Relaxed surfaces of Cu2Ga (P-62m)

Miller indices refer to the conventional cell with roughly a = 7.1 Å, c = 2.6 Å. A slab's termination, or an adsorbate's site, needn't be the most stable one. Unless it was free, the lattice is the bulk crystal's, which may come from another functional.

A (10-11) slab (60 Cu and 30 Ga atoms), relaxed in r2SCAN with the first 32 atoms held:
90
Lattice="7.5197 0 0 0.92 12.4481 0 0 0 26.2168" pbc="T T F"
Ga 1.38 4.718 11.096
Ga 5.6 10.942 11.096
Cu 2.388 2.484 11.163
Cu 6.608 8.708 11.163
Cu 3.946 4.636 11.567
Cu 8.165 10.86 11.567
Cu 6.608 5.055 11.901
Cu 3.308 11.279 11.901
Cu 4.229 0.799 12.234
Cu 0.929 7.023 12.234
Cu 6.884 0.881 12.638
Cu 3.584 7.105 12.638
Ga 5.6 2.969 12.706
Ga 2.3 9.193 12.706
Ga 1.84 0.976 13.108
Cu 0.646 3.228 13.108
Ga 6.06 7.2 13.108
Cu 4.866 9.452 13.108
Ga 2.3 5.206 13.511
Ga 6.52 11.43 13.511
Cu 3.308 2.971 13.578
Cu 7.528 9.195 13.578
Cu 4.866 5.123 13.983
Cu 1.566 11.347 13.983
Cu 7.528 5.543 14.316
Cu 4.228 11.767 14.316
Cu 5.149 1.287 14.65
Cu 1.849 7.511 14.65
Cu 0.284 1.368 15.054
Ga 6.52 3.457 15.121
Cu 4.504 7.592 15.054
Ga 3.22 9.681 15.121
Cu 5.037 4.072 7.478
Ga 3.742 2.028 7.626
Cu 6.573 6.117 7.761
Ga 7.946 8.261 7.779
Cu 3.338 12.404 7.782
Ga 4.135 6.312 7.92
Cu 1.679 6.205 8.047
Cu 5.939 12.419 8.046
Ga 8.413 12.405 8.073
Ga 0.397 4.137 8.227
Ga 4.631 10.395 8.349
Cu 6.343 2.16 8.381
Cu 2.983 8.432 8.398
Cu 5.661 8.253 8.745
Cu 1.472 2.033 8.756
Cu 2.963 4.189 9.081
Cu 7.181 10.375 9.114
Cu 2.368 10.76 9.413
Cu 5.824 4.547 9.66
Cu 3.327 0.336 9.992
Cu 7.518 6.551 9.996
Ga 4.63 2.488 10.206
Cu 5.994 0.405 10.284
Cu 2.691 6.61 10.28
Ga 1.343 8.712 10.253
Ga 0.916 0.453 10.638
Ga 5.104 6.711 10.621
Cu 7.304 2.722 10.702
Cu 3.962 9 10.692
Cu 1.521 3.719 15.528
Cu 5.772 9.886 15.513
Ga 2.777 1.49 15.601
Ga 7.012 7.678 15.579
Cu 4.211 3.433 15.941
Cu 0.913 9.667 15.931
Ga 3.237 5.726 15.971
Ga 7.448 11.963 15.991
Cu 5.779 5.612 16.211
Cu 2.448 11.858 16.241
Cu 5.07 12.123 16.563
Cu 0.968 6.034 16.801
Cu 6.072 1.845 17.133
Cu 2.81 8.06 17.108
Cu 1.182 1.883 17.476
Cu 5.399 8.114 17.46
Cu 2.525 4.205 17.823
Cu 6.802 10.368 17.829
Ga 7.501 3.951 17.867
Ga 4.288 10.172 18.046
Ga 7.962 8.183 18.141
Cu 5.084 4.043 18.181
Cu 1.859 10.232 18.16
Ga 3.648 2.061 18.287
Cu 6.589 6.157 18.436
Ga 4.077 6.232 18.463
Cu 3.357 12.385 18.464
Ga 8.37 12.441 18.549
Cu 5.017 0.064 18.728

A (10-11) slab (30 Cu and 15 Ga atoms), relaxed in r2SCAN with the first 18 atoms held:
45
Lattice="7.0447 0 0 3.5223 6.6437 0 0 0 25.8834" pbc="T T F"
Cu 4.495 1.041 10.693
Ga 7.045 1.041 10.693
Ga 3.522 3.429 11.096
Cu 5.969 3.273 11.163
Cu 4.797 5.657 11.567
Cu 2.152 1.562 11.901
Cu 8.32 4.11 12.234
Cu 9.491 6.495 12.638
Ga 7.045 6.338 12.706
Cu 4.495 2.083 13.108
Ga 7.045 2.083 13.108
Ga 3.522 4.471 13.511
Cu 5.969 4.314 13.578
Cu 1.275 0.055 13.983
Cu 2.152 2.603 14.316
Cu 8.32 5.152 14.65
Ga 3.522 0.736 15.121
Cu 5.969 0.892 15.054
Cu 5.871 6.322 7.483
Cu 1.241 2.026 7.739
Ga 7.046 4.196 7.662
Cu 2.419 4.348 8.049
Ga 3.497 6.585 7.983
Ga 3.622 2.231 8.19
Cu 8.137 6.565 8.385
Cu 5.979 2.203 8.755
Cu 4.776 4.524 9.083
Cu 2.207 0.625 9.65
Cu 8.295 3.088 9.967
Ga 7.023 5.257 10.222
Cu 9.526 5.483 10.264
Cu 4.479 3.084 15.529
Ga 7.045 3.143 15.574
Cu 5.963 5.326 15.918
Ga 3.481 5.531 15.973
Cu 1.265 1.087 16.206
Cu 2.137 3.667 16.806
Cu 8.254 6.212 17.109
Cu 5.895 1.911 17.464
Cu 4.504 4.183 17.822
Ga 3.52 1.818 17.874
Ga 6.995 4.181 18.151
Cu 5.848 6.364 18.168
Cu 1.136 2.039 18.433
Ga 10.475 6.496 18.457

A (11-21) slab (30 Cu and 15 Ga atoms), relaxed in r2SCAN with the first 13 atoms held:
45
Lattice="7.5197 0 0 -2.3798 7.1332 0 0 0 23.6238" pbc="T T F"
Ga 5.6 4.293 10.231
Ga 2.3 6.671 10.231
Ga 1.84 2.554 11.285
Cu 0.372 0.517 11.519
Cu 4.316 2.802 11.695
Cu 1.292 4.981 11.695
Cu 3.954 5.488 11.867
Cu 3.034 0.434 12.048
Cu -0.549 3.016 12.048
Ga 5.6 0.814 12.339
Ga -1 5.57 12.339
Ga 2.76 3.83 13.393
Cu 1.292 1.793 13.626
Ga 5.137 7.129 7.047
Cu 2.502 0.303 7.611
Cu -0.505 2.469 7.611
Cu 3.703 5.138 7.579
Ga 4.65 2.907 7.664
Ga 1.286 5.331 7.664
Cu 5.174 0.434 7.91
Cu 2.169 3.01 7.871
Cu -1.226 5.046 7.91
Ga 0.941 1.306 9.175
Cu 4.628 6.422 9.521
Cu 3.497 1.612 9.554
Cu 0.422 3.827 9.554
Cu 3.061 4.247 9.879
Cu 6.068 1.766 9.974
Cu -0.245 6.315 9.974
Cu 5.206 4.07 13.77
Cu 2.213 6.226 13.77
Cu 3.921 1.702 14.092
Cu 0.373 4.258 14.092
Cu 4.822 6.692 14.074
Ga 6.523 2.077 14.495
Ga -0.094 6.845 14.495
Cu 5.428 0.354 15.827
Cu 2.219 3.08 15.774
Cu -1.382 5.261 15.827
Ga 3.688 5.119 15.9
Cu 0.724 1.004 15.989
Cu 4.883 2.973 16.118
Cu 1.274 5.573 16.118
Ga 3.237 1 16.653
Ga -0.076 3.387 16.653

A (30-32) slab (60 Cu and 30 Ga atoms), relaxed in r2SCAN with the first 36 atoms held:
90
Lattice="7.0447 0 0 0 14.5309 0 0 0 24.2686" pbc="T T F"
Cu 4.797 9.834 10.383
Cu 5.969 12.252 10.385
Ga 0 0 10.478
Cu 4.495 0 10.478
Ga 3.522 2.422 10.478
Cu 5.674 7.265 10.478
Ga 3.522 12.109 10.478
Cu 5.969 2.279 10.57
Cu 4.797 4.697 10.573
Cu 1.275 3.283 11.487
Cu 2.447 5.701 11.49
Cu 2.152 0.714 11.582
Ga 0 5.558 11.582
Cu 0.973 7.98 11.582
Ga 3.522 7.98 11.582
Ga 0 10.401 11.582
Cu 2.447 10.258 11.675
Cu 1.275 12.677 11.677
Cu 4.797 11.262 12.592
Cu 5.969 13.68 12.594
Ga 0 1.428 12.686
Cu 4.495 1.428 12.686
Ga 3.522 3.85 12.686
Cu 5.674 8.694 12.686
Ga 3.522 13.537 12.686
Cu 5.969 3.707 12.779
Cu 4.797 6.125 12.781
Cu 1.275 4.711 13.696
Cu 2.447 7.129 13.698
Cu 2.152 2.143 13.791
Ga 0 6.986 13.791
Cu 0.973 9.408 13.791
Ga 3.522 9.408 13.791
Ga 0 11.83 13.791
Cu 2.447 11.687 13.883
Cu 1.275 14.105 13.886
Ga 7.026 2.694 7.043
Ga 0.033 7.571 7.04
Ga 3.471 5.096 7.088
Cu 2.374 2.888 7.34
Cu 1.015 5.159 7.301
Cu 1.234 0.481 7.409
Cu 2.431 7.454 7.364
Cu 1.298 9.814 7.456
Cu 2.146 12.434 7.507
Ga 3.623 10.544 7.807
Ga 3.598 0.858 7.865
Ga 6.888 13.086 7.9
Cu 5.664 5.894 8.173
Cu 4.86 8.408 8.222
Cu 4.766 3.258 8.318
Cu 5.981 10.854 8.278
Cu 5.953 0.882 8.376
Cu 4.48 13.044 8.354
Ga 6.98 4.124 9.29
Ga 3.559 6.535 9.325
Cu 1.253 1.89 9.438
Cu 2.412 4.296 9.397
Ga 0.016 8.933 9.351
Cu 1.002 6.543 9.453
Cu 2.527 8.886 9.477
Cu 1.224 11.283 9.526
Cu 2.202 13.905 9.452
Cu 4.746 12.656 14.743
Cu 6.05 0.522 14.792
Cu 4.524 2.865 14.816
Cu 4.775 7.518 14.831
Cu 5.724 10.034 14.817
Ga 3.538 0.475 14.918
Ga 0.037 2.873 14.943
Cu 5.935 5.112 14.872
Ga 3.458 5.284 14.979
Cu 2.43 8.526 15.892
Cu 0.958 10.895 15.914
Cu 1.337 1 16.046
Cu 1.244 6.15 15.951
Cu 2.459 13.085 15.991
Cu 2.142 3.514 16.096
Ga 0.076 8.55 16.403
Ga 3.365 10.853 16.369
Ga 0.101 13.395 16.462
Cu 5.669 11.505 16.762
Cu 4.82 14.125 16.813
Cu 5.953 1.954 16.904
Cu 5.897 6.52 16.929
Cu 4.757 8.927 16.86
Cu 4.538 4.249 16.968
Ga 3.555 1.837 17.228
Ga 6.993 4.312 17.181
Ga 3.504 6.714 17.226

A (0001) slab (24 Cu and 12 Ga atoms), relaxed in r2SCAN with the first 18 atoms held:
36
Lattice="7.0447 0 0 -3.5223 6.1009 0 0 0 23.346" pbc="T T F"
Ga 0 0 9.7
Cu 4.495 0 9.7
Cu 1.275 2.208 9.7
Cu -2.247 3.893 9.7
Cu 2.152 0 11.015
Cu -1.076 1.863 11.015
Ga 3.522 2.034 11.015
Ga 0 4.067 11.015
Cu 2.447 4.238 11.015
Ga 0 0 12.331
Cu 4.495 0 12.331
Cu 1.275 2.208 12.331
Cu -2.247 3.893 12.331
Cu 2.152 0 13.646
Cu -1.076 1.863 13.646
Ga 3.522 2.034 13.646
Ga 0 4.067 13.646
Cu 2.447 4.238 13.646
Ga 0 0 6.947
Cu 4.645 0 7.315
Cu 1.2 2.078 7.315
Cu -2.322 4.023 7.315
Ga 3.522 2.034 8.083
Ga 0 4.067 8.083
Cu 2.189 0 8.344
Cu -1.094 1.896 8.344
Cu 2.428 4.205 8.344
Cu 4.554 0 15.002
Cu 1.245 2.157 15.002
Cu -2.277 3.944 15.002
Ga 0 0 15.152
Cu 2.277 0 16.052
Cu -1.138 1.972 16.052
Cu 2.384 4.129 16.052
Ga 3.522 2.034 16.415
Ga 0 4.067 16.415
